Relaxed structures: Fm-3m Pt(111) on I-42m Cu2ZnGeSe4(103)

8 cells of Pt(111) on 1 of Cu2ZnGeSe4(103), with [10-1] along [010]; the film is strained by +4.0% and −0.1% in the plane and −2.4% along its normal. The learned potential PET-MAD placed the film on the substrate, for up to three pairs of terminations. DFT then relaxed up to 6 Å on each side of the interface, with the rest of the substrate held and the rest of the film rigid, and the same atoms of each slab alone.

The interface (16 Cu, 8 Ge, 48 Pt, 32 Se and 8 Zn atoms), relaxed in r2SCAN+rVV10:
112
Lattice="5.5615 0 0 -2.7807 10.0298 0 0 0 50.4" pbc="T T F"
Se 1.697 5.04 6.965
Se 1.599 1.131 7.345
Cu 0.117 6.474 7.613
Zn 0.501 3.104 7.944
Se -1.55 7.571 8.609
Cu -2.479 9.873 8.673
Ge 2.862 5.474 8.999
Se 4.11 3.45 9.399
Cu 2.451 1.578 9.512
Se 1.324 9.819 10.163
Zn 0.03 7.756 10.516
Se 1.413 5.755 10.923
Cu -0.017 3.857 11.258
Se 1.37 1.951 11.629
Ge 0 0.022 12.062
Se -1.417 8.118 12.502
Cu 2.781 6.193 12.834
Se 4.198 4.312 13.196
Zn 2.781 2.335 13.606
Se 4.198 0.357 14.016
Cu 0 8.506 14.378
Se 1.363 6.581 14.71
Ge 0 4.648 15.15
Se 1.363 2.714 15.59
Cu 0 0.789 15.922
Se -1.364 8.938 16.283
Zn 2.781 6.96 16.694
Se -1.363 4.983 17.104
Cu 2.781 3.102 17.465
Se 4.144 1.177 17.797
Ge 0 9.273 18.237
Se 1.363 7.34 18.677
Cu 0 5.415 19.009
Se 1.417 3.534 19.371
Zn 0 1.556 19.781
Se -1.364 9.608 20.191
Cu 2.781 7.728 20.553
Se -1.417 5.802 20.884
Ge 2.781 3.869 21.325
Se 4.144 1.936 21.765
Cu 2.781 0.011 22.097
Se 1.417 8.16 22.458
Zn 0 6.182 22.869
Se 1.417 4.204 23.279
Cu 0 2.324 23.64
Se 1.363 0.399 23.972
Ge 2.781 8.495 24.412
Se -1.417 6.562 24.852
Cu 2.781 4.637 25.184
Se 4.147 2.699 25.497
Zn 2.736 0.746 26.004
Se 1.433 8.856 26.427
Cu -0.018 7.009 26.728
Se 1.236 4.99 26.915
Ge -0.029 2.983 27.453
Se 1.433 1.17 28.073
Cu 2.703 9.377 28.422
Zn 2.985 5.212 28.533
Se -1.508 7.382 28.551
Se 4.321 3.438 29.451
Cu 2.61 1.873 30.121
Se 1.404 9.894 30.454
Se 1.477 4.79 30.629
Ge -0.921 7.165 30.863
Pt 2.878 5.877 32.237
Pt 1.11 8.161 32.184
Pt -0.142 0.861 32.294
Pt 1.367 3.053 32.262
Pt 2.645 0.715 32.385
Pt 4.086 3.25 32.358
Pt 0.009 5.576 32.365
Pt -1.721 8.533 32.533
Pt 1.212 1.622 34.538
Pt -1.477 6.621 34.537
Pt 1.296 6.695 34.549
Pt 3.988 1.667 34.643
Pt -0.101 4.11 34.613
Pt 2.654 4.177 34.568
Pt -0.209 9.164 34.666
Pt 2.502 9.193 34.666
Pt 1.199 0.033 36.827
Pt 3.974 0.023 36.841
Pt -0.156 2.515 36.812
Pt 2.597 2.531 36.811
Pt 1.254 5.036 36.785
Pt 4.032 5.021 36.797
Pt -0.148 7.51 36.81
Pt 2.647 7.516 36.798
Pt -0.154 0.879 38.999
Pt 2.627 0.879 38.999
Pt 1.237 3.387 38.999
Pt 4.018 3.387 38.999
Pt -0.154 5.894 38.999
Pt 2.627 5.894 38.999
Pt -1.544 8.402 38.999
Pt 1.237 8.402 38.999
Pt 1.238 1.732 41.19
Pt 4.019 1.732 41.19
Pt -0.152 4.24 41.19
Pt 2.629 4.24 41.19
Pt -1.543 6.747 41.19
Pt 1.238 6.747 41.19
Pt -0.152 9.255 41.19
Pt 2.629 9.255 41.19
Pt 1.24 0.073 43.421
Pt 4.021 0.073 43.421
Pt -0.15 2.581 43.421
Pt 2.631 2.581 43.421
Pt 1.24 5.088 43.421
Pt 4.021 5.088 43.421
Pt -0.15 7.596 43.421
Pt 2.631 7.596 43.421

The slab of I-42m Cu2ZnGeSe4(103) alone (16 Cu, 8 Ge, 32 Se and 8 Zn atoms), relaxed in r2SCAN+rVV10:
64
Lattice="5.5615 0 0 -2.7807 10.0298 0 0 0 38.4" pbc="T T F"
Se 1.697 5.04 7.195
Se 1.599 1.131 7.575
Cu 0.117 6.474 7.843
Zn 0.501 3.104 8.175
Se -1.55 7.571 8.839
Cu -2.479 9.873 8.904
Ge 2.862 5.474 9.229
Se 4.11 3.45 9.629
Cu 2.451 1.578 9.743
Se 1.324 9.819 10.394
Zn 0.03 7.756 10.746
Se 1.413 5.755 11.154
Cu -0.017 3.857 11.489
Se 1.37 1.951 11.86
Ge 0 0.022 12.293
Se -1.417 8.118 12.733
Cu 2.781 6.193 13.065
Se 4.198 4.312 13.426
Zn 2.781 2.335 13.837
Se 4.198 0.357 14.247
Cu 0 8.506 14.608
Se 1.363 6.581 14.94
Ge 0 4.648 15.38
Se 1.363 2.714 15.821
Cu 0 0.789 16.152
Se -1.364 8.938 16.514
Zn 2.781 6.96 16.924
Se -1.363 4.983 17.334
Cu 2.781 3.102 17.696
Se 4.144 1.177 18.028
Ge 0 9.273 18.468
Se 1.363 7.34 18.908
Cu 0 5.415 19.24
Se 1.417 3.534 19.601
Zn 0 1.556 20.012
Se -1.364 9.608 20.422
Cu 2.781 7.728 20.783
Se -1.417 5.802 21.115
Ge 2.781 3.869 21.555
Se 4.144 1.936 21.996
Cu 2.781 0.011 22.327
Se 1.417 8.16 22.689
Zn 0 6.182 23.099
Se 1.417 4.204 23.509
Cu 0 2.324 23.871
Se 1.363 0.399 24.203
Ge 2.781 8.495 24.643
Se -1.417 6.562 25.083
Cu 2.781 4.637 25.415
Se 4.187 2.747 25.78
Zn 2.759 0.776 26.198
Se 1.397 8.821 26.594
Cu -0.01 6.924 26.993
Se 1.376 5 27.288
Ge -0.017 3.093 27.747
Se 1.27 1.086 28.142
Cu 2.544 9.262 28.673
Se -1.448 7.398 28.837
Zn 2.835 5.232 29.297
Cu 3.131 1.397 29.477
Se 4.339 3.387 29.767
Ge 0.468 7.62 30.18
Se 1.319 9.7 30.675
Se 1.409 5.823 31.185

The strained slab of Fm-3m Pt(111) alone (48 Pt atoms), relaxed in r2SCAN+rVV10:
48
Lattice="5.5615 0 0 -2.7807 10.0298 0 0 0 25.6" pbc="T T F"
Pt -0.142 0.748 7.308
Pt 2.639 0.748 7.308
Pt 1.248 3.256 7.308
Pt 4.029 3.256 7.309
Pt -0.141 5.766 7.308
Pt 2.64 5.766 7.308
Pt -1.531 8.273 7.307
Pt 1.249 8.273 7.307
Pt 1.238 1.628 9.536
Pt 4.018 1.628 9.536
Pt -0.153 4.136 9.536
Pt 2.628 4.137 9.536
Pt -1.543 6.644 9.536
Pt 1.238 6.644 9.536
Pt -0.152 9.15 9.537
Pt 2.629 9.15 9.537
Pt -0.16 2.504 11.717
Pt 2.62 2.504 11.717
Pt 1.23 5.011 11.717
Pt 4.01 5.011 11.717
Pt -0.161 7.519 11.717
Pt 2.62 7.519 11.717
Pt -1.551 10.027 11.717
Pt 1.23 10.027 11.717
Pt -0.163 0.854 13.896
Pt 2.618 0.854 13.896
Pt 1.228 3.361 13.896
Pt 4.008 3.361 13.896
Pt -0.163 5.868 13.896
Pt 2.618 5.868 13.896
Pt -1.553 8.376 13.896
Pt 1.228 8.376 13.896
Pt 1.229 1.707 16.088
Pt 4.01 1.707 16.088
Pt -0.161 4.214 16.088
Pt 2.619 4.214 16.088
Pt -1.552 6.721 16.088
Pt 1.229 6.721 16.088
Pt -0.161 9.229 16.088
Pt 2.619 9.229 16.088
Pt 1.231 0.048 18.318
Pt 4.012 0.048 18.318
Pt -0.159 2.555 18.318
Pt 2.622 2.555 18.318
Pt 1.231 5.063 18.318
Pt 4.012 5.063 18.318
Pt -0.159 7.57 18.318
Pt 2.622 7.57 18.318

The interface (16 Cu, 8 Ge, 48 Pt, 32 Se and 8 Zn atoms), relaxed in r2SCAN+rVV10:
112
Lattice="5.5615 0 0 -2.7807 10.0298 0 0 0 50.4" pbc="T T F"
Se -1.398 7.352 6.894
Se 4.109 3.466 7.42
Ge 3.246 5.54 7.891
Se 1.566 9.774 8.331
Cu 3.143 1.734 8.632
Zn 0.065 7.905 8.779
Se 1.338 5.754 9.241
Cu -0.227 3.874 9.449
Se 1.285 2.026 9.976
Ge -0.005 0.026 10.345
Se -1.397 8.147 10.798
Cu 2.772 6.23 11.111
Se 4.172 4.327 11.508
Zn 2.772 2.33 11.902
Se 4.198 0.357 12.322
Cu 0 8.506 12.683
Se 1.363 6.581 13.015
Ge 0 4.648 13.455
Se 1.363 2.714 13.895
Cu 0 0.789 14.227
Se -1.364 8.938 14.588
Zn 2.781 6.96 14.999
Se -1.363 4.983 15.409
Cu 2.781 3.102 15.771
Se 4.144 1.177 16.102
Ge 0 9.273 16.543
Se 1.363 7.34 16.983
Cu 0 5.415 17.314
Se 1.417 3.534 17.676
Zn 0 1.556 18.086
Se -1.364 9.608 18.497
Cu 2.781 7.728 18.858
Se -1.417 5.802 19.19
Ge 2.781 3.869 19.63
Se 4.144 1.936 20.07
Cu 2.781 0.011 20.402
Se 1.417 8.16 20.763
Zn 0 6.182 21.174
Se 1.417 4.204 21.584
Cu 0 2.324 21.946
Se 1.363 0.399 22.277
Ge 2.781 8.495 22.718
Se -1.417 6.562 23.158
Cu 2.781 4.637 23.489
Se 4.198 2.756 23.851
Zn 2.781 0.778 24.261
Se 1.417 8.83 24.672
Cu 0 6.95 25.033
Se 1.363 5.024 25.365
Ge -0.031 3.11 25.867
Se 1.408 1.222 26.25
Cu 2.896 9.302 26.472
Se -1.369 7.367 26.916
Zn 2.82 5.359 27.312
Se 4.191 3.442 27.915
Cu 2.693 1.601 28.242
Se 1.365 9.705 28.257
Ge 0.199 7.675 28.732
Se 1.307 5.606 29.202
Se 1.171 2.021 30.02
Cu -0.736 3.559 30.375
Zn 4.783 0.39 30.454
Cu 3.126 5.974 30.541
Se -1.161 8.302 30.706
Pt 0.381 9.394 32.339
Pt 1.78 1.857 32.375
Pt 3.214 4.253 32.386
Pt 4.528 1.89 32.457
Pt 0.478 4.294 32.489
Pt -0.96 6.638 32.466
Pt -2.47 9.433 32.533
Pt 1.776 6.835 32.553
Pt 1.747 0.201 34.702
Pt 4.483 0.168 34.675
Pt 0.362 2.662 34.73
Pt 3.136 2.676 34.7
Pt -0.958 5.19 34.701
Pt 1.83 5.16 34.707
Pt 0.379 7.713 34.698
Pt 3.183 7.707 34.722
Pt 0.37 1.039 36.91
Pt 3.159 1.039 36.9
Pt 1.775 3.55 36.901
Pt 4.552 3.558 36.916
Pt 0.41 6.064 36.911
Pt 3.188 6.057 36.898
Pt -0.992 8.565 36.898
Pt 1.786 8.576 36.913
Pt 1.794 1.909 39.09
Pt 4.574 1.909 39.09
Pt 0.403 4.417 39.09
Pt 3.184 4.417 39.09
Pt -0.987 6.924 39.09
Pt 1.794 6.924 39.09
Pt -2.378 9.431 39.09
Pt 0.403 9.431 39.09
Pt 1.795 0.255 41.282
Pt 4.576 0.255 41.282
Pt 0.405 2.762 41.282
Pt 3.185 2.762 41.282
Pt -0.986 5.269 41.282
Pt 1.795 5.269 41.282
Pt 0.405 7.777 41.282
Pt 3.185 7.777 41.282
Pt 0.407 1.103 43.512
Pt 3.188 1.103 43.512
Pt -0.984 3.611 43.512
Pt 1.797 3.611 43.512
Pt 0.407 6.118 43.512
Pt 3.187 6.118 43.512
Pt -0.984 8.626 43.512
Pt 1.797 8.626 43.512

The slab of I-42m Cu2ZnGeSe4(103) alone (16 Cu, 8 Ge, 32 Se and 8 Zn atoms), relaxed in r2SCAN+rVV10:
64
Lattice="5.5615 0 0 -2.7807 10.0298 0 0 0 38.4" pbc="T T F"
Se -1.398 7.352 7.196
Se 4.109 3.466 7.722
Ge 3.246 5.54 8.193
Se 1.566 9.774 8.633
Cu 3.143 1.734 8.934
Zn 0.065 7.905 9.081
Se 1.338 5.754 9.543
Cu -0.227 3.874 9.751
Se 1.285 2.026 10.278
Ge -0.005 0.026 10.647
Se -1.397 8.147 11.1
Cu 2.772 6.23 11.413
Se 4.172 4.327 11.811
Zn 2.772 2.33 12.204
Se 4.198 0.357 12.624
Cu 0 8.506 12.985
Se 1.363 6.581 13.317
Ge 0 4.648 13.757
Se 1.363 2.714 14.197
Cu 0 0.789 14.529
Se -1.364 8.938 14.89
Zn 2.781 6.96 15.301
Se -1.363 4.983 15.711
Cu 2.781 3.102 16.073
Se 4.144 1.177 16.404
Ge 0 9.273 16.845
Se 1.363 7.34 17.285
Cu 0 5.415 17.616
Se 1.417 3.534 17.978
Zn 0 1.556 18.388
Se -1.364 9.608 18.799
Cu 2.781 7.728 19.16
Se -1.417 5.802 19.492
Ge 2.781 3.869 19.932
Se 4.144 1.936 20.372
Cu 2.781 0.011 20.704
Se 1.417 8.16 21.065
Zn 0 6.182 21.476
Se 1.417 4.204 21.886
Cu 0 2.324 22.248
Se 1.363 0.399 22.579
Ge 2.781 8.495 23.02
Se -1.417 6.562 23.46
Cu 2.781 4.637 23.791
Se 4.198 2.756 24.153
Zn 2.781 0.778 24.563
Se 1.417 8.83 24.974
Cu 0 6.95 25.335
Se 1.363 5.024 25.667
Ge -0.01 3.078 26.108
Se 1.381 1.164 26.553
Cu 2.772 9.285 26.895
Se -1.363 7.391 27.247
Zn 2.8 5.391 27.653
Se 4.107 3.329 28.025
Cu 2.467 1.546 28.665
Se 1.331 9.706 28.746
Ge 0.093 7.671 29.163
Cu 0.314 3.26 29.495
Se 1.232 5.564 29.581
Zn 0.489 0.022 30.202
Cu 2.897 6.662 30.582
Se 1.603 1.977 30.828
Se -1.092 8.121 31.194
